Relaxed structures: Cs4PtO4

The outermost plane of O on both faces of a (010) film of Cs4PtO4 was replaced by S or Se. The film has 36 atoms in its cell. They relaxed, at the in-plane lattice that an earlier step gave it.

A (010) film of Cs4PtO4, about 13 Å thick (on the ordered crystal's own axes), relaxed in PBEsol:
36
Lattice="6.6078 -0.0021 0 -3.1573 9.6771 0 0 0 25.6436" pbc="T T F"
O 4.225 3.701 6.713
O -0.774 5.974 6.713
Cs 1.844 3.049 7.715
Cs 1.606 6.626 7.715
Cs 5.181 1.329 8.045
Pt -1.579 4.839 7.975
Cs -1.73 8.346 8.045
O 4.167 3.752 9.368
O -0.716 5.923 9.368
O 0.906 1.047 9.651
O 2.545 8.628 9.651
Pt 0 0 11.051
Cs 3.236 1.832 11.2
Cs 0.214 7.843 11.2
Cs -0.193 3.698 11.253
Cs 3.643 5.977 11.253
O 0.877 1.049 12.427
O 2.573 8.626 12.427
O 4.152 3.787 13.216
O -0.702 5.888 13.216
Cs 5.222 1.139 14.39
Cs 1.793 3.004 14.444
Cs 1.657 6.671 14.444
Cs -1.771 8.536 14.39
Pt -1.579 4.839 14.592
O 4.123 3.789 15.993
O -0.673 5.886 15.993
O 0.862 1.084 16.275
O 2.588 8.591 16.275
Cs -0.152 3.508 17.598
Cs 3.602 6.167 17.598
Pt 0 0 17.668
Cs 3.185 1.788 17.928
Cs 0.266 7.887 17.928
O 0.804 1.136 18.93
O 2.646 8.539 18.93

A (010) film of Cs4PtO4, about 13 Å thick (on the ordered crystal's own axes), relaxed in r2SCAN:
36
Lattice="6.6078 -0.0021 0 -3.1573 9.6771 0 0 0 25.6436" pbc="T T F"
O 4.192 3.723 6.6
O -0.742 5.952 6.6
Cs 1.778 3.042 7.589
Cs 1.672 6.633 7.589
Pt -1.579 4.839 7.857
Cs 5.128 1.295 7.966
Cs -1.677 8.38 7.966
O 4.158 3.766 9.265
O -0.708 5.909 9.265
O 0.898 1.056 9.618
O 2.552 8.619 9.618
Pt 0 0 11.026
Cs 3.261 1.844 11.171
Cs -0.153 3.71 11.201
Cs 3.603 5.965 11.201
Cs 0.189 7.831 11.171
O 0.88 1.047 12.403
O 2.571 8.628 12.403
O 4.149 3.789 13.241
O -0.699 5.886 13.241
Cs 5.182 1.126 14.443
Cs -1.732 8.549 14.443
Cs 1.768 2.993 14.472
Cs 1.683 6.682 14.472
Pt -1.579 4.839 14.618
O 4.131 3.78 16.025
O -0.681 5.895 16.025
O 0.871 1.07 16.378
O 2.58 8.605 16.378
Cs -0.099 3.542 17.678
Cs 3.549 6.133 17.678
Pt 0 0 17.786
Cs 3.251 1.794 18.055
Cs 0.2 7.881 18.055
O 0.837 1.114 19.044
O 2.614 8.561 19.044

A (010) film of Cs4PtO4, about 13 Å thick (on the ordered crystal's own axes), with S for the outermost O, relaxed in PBEsol:
36
Lattice="6.6078 -0.0021 0 -3.1573 9.6771 0 0 0 25.2178" pbc="T T F"
S 4.251 4.145 5.734
S -0.801 5.53 5.734
Cs 1.695 3.062 7.528
Cs 1.755 6.613 7.528
Pt -1.579 4.839 7.838
Cs 5.108 1.297 7.912
Cs -1.658 8.378 7.912
O 3.984 3.755 9.135
O -0.533 5.92 9.135
O 0.871 1.09 9.391
O 2.58 8.585 9.391
Pt 0 0 10.812
Cs 3.209 1.848 11
Cs 0.242 7.827 11
Cs -0.223 3.687 11.056
Cs 3.674 5.988 11.056
O 0.862 1.066 12.186
O 2.588 8.609 12.186
O 4.167 3.771 13.032
O -0.716 5.904 13.032
Cs 5.252 1.149 14.161
Cs 1.82 2.989 14.218
Cs 1.63 6.686 14.218
Cs -1.802 8.526 14.161
Pt -1.579 4.839 14.406
O 4.158 3.746 15.827
O -0.708 5.929 15.827
O 1.045 1.081 16.083
O 2.405 8.594 16.083
Cs -0.079 3.539 17.305
Cs 3.53 6.136 17.305
Pt 0 0 17.38
Cs 3.334 1.774 17.69
Cs 0.116 7.901 17.69
S 0.778 0.691 19.484
S 2.673 8.984 19.484

A (010) film of Cs4PtO4, about 13 Å thick (on the ordered crystal's own axes), with S for the outermost O, relaxed in r2SCAN:
36
Lattice="6.6078 -0.0021 0 -3.1573 9.6771 0 0 0 25.2178" pbc="T T F"
S 4.291 4.105 5.591
S -0.841 5.57 5.591
Cs 1.646 3.048 7.393
Cs 1.805 6.627 7.393
Pt -1.579 4.839 7.718
Cs 5.067 1.252 7.829
Cs -1.616 8.423 7.829
O 3.99 3.748 9.021
O -0.54 5.927 9.021
O 0.863 1.096 9.364
O 2.588 8.579 9.364
Pt 0 0 10.794
Cs 3.237 1.855 10.974
Cs -0.177 3.705 10.998
Cs 3.627 5.97 10.998
Cs 0.213 7.82 10.974
O 0.861 1.068 12.17
O 2.59 8.607 12.17
O 4.168 3.769 13.048
O -0.718 5.906 13.048
Cs 5.206 1.132 14.219
Cs 1.792 2.982 14.244
Cs 1.659 6.693 14.244
Cs -1.755 8.543 14.219
Pt -1.579 4.839 14.423
O 4.167 3.74 15.854
O -0.716 5.935 15.854
O 1.039 1.089 16.197
O 2.412 8.586 16.197
Cs -0.038 3.584 17.389
Cs 3.488 6.091 17.389
Pt 0 0 17.5
Cs 3.383 1.788 17.825
Cs 0.067 7.887 17.825
S 0.738 0.732 19.627
S 2.713 8.943 19.627

A (010) film of Cs4PtO4, about 13 Å thick (on the ordered crystal's own axes), with Se for the outermost O, relaxed in PBEsol:
36
Lattice="6.6078 -0.0021 0 -3.1573 9.6771 0 0 0 25.2178" pbc="T T F"
Se 4.141 4.07 5.609
Se -0.69 5.605 5.609
Cs 1.616 3.064 7.557
Cs 1.835 6.611 7.557
Pt -1.579 4.839 7.803
Cs 5.074 1.272 7.921
Cs -1.623 8.403 7.921
O 3.973 3.766 9.097
O -0.523 5.909 9.097
O 0.856 1.096 9.411
O 2.594 8.579 9.411
Pt 0 0 10.831
Cs 3.202 1.858 10.995
Cs -0.226 3.686 11.047
Cs 3.677 5.989 11.047
Cs 0.249 7.817 10.995
O 0.86 1.072 12.205
O 2.59 8.603 12.205
O 4.169 3.765 13.013
O -0.718 5.91 13.013
Cs 5.255 1.15 14.171
Cs 1.828 2.978 14.222
Cs 1.623 6.697 14.222
Cs -1.805 8.525 14.171
Pt -1.579 4.839 14.387
O 4.173 3.74 15.807
O -0.722 5.935 15.807
O 1.056 1.07 16.121
O 2.394 8.605 16.121
Cs -0.044 3.564 17.297
Cs 3.495 6.111 17.297
Pt 0 0 17.415
Cs 3.413 1.772 17.661
Cs 0.037 7.903 17.661
Se 0.889 0.766 19.609
Se 2.562 8.909 19.609

A (010) film of Cs4PtO4, about 13 Å thick (on the ordered crystal's own axes), with Se for the outermost O, relaxed in r2SCAN:
36
Lattice="6.6078 -0.0021 0 -3.1573 9.6771 0 0 0 25.2178" pbc="T T F"
Se 4.244 3.965 5.455
Se -0.794 5.71 5.455
Cs 1.568 3.05 7.407
Cs 1.882 6.625 7.407
Pt -1.579 4.839 7.676
Cs 5.034 1.215 7.843
Cs -1.583 8.46 7.843
O 4.002 3.741 8.978
O -0.551 5.934 8.978
O 0.845 1.106 9.388
O 2.606 8.569 9.388
Pt 0 0 10.818
Cs 3.23 1.864 10.97
Cs -0.179 3.705 10.986
Cs 3.63 5.97 10.986
Cs 0.221 7.811 10.97
O 0.855 1.076 12.192
O 2.595 8.599 12.192
O 4.174 3.76 13.026
O -0.724 5.915 13.026
Cs 5.209 1.131 14.232
Cs 1.799 2.972 14.248
Cs 1.651 6.703 14.248
Cs -1.758 8.544 14.232
Pt -1.579 4.839 14.4
O 4.184 3.73 15.83
O -0.734 5.945 15.83
O 1.027 1.096 16.24
O 2.423 8.579 16.24
Cs -0.005 3.621 17.374
Cs 3.455 6.054 17.374
Pt 0 0 17.542
Cs 3.461 1.787 17.811
Cs -0.01 7.888 17.811
Se 0.785 0.871 19.763
Se 2.665 8.804 19.763
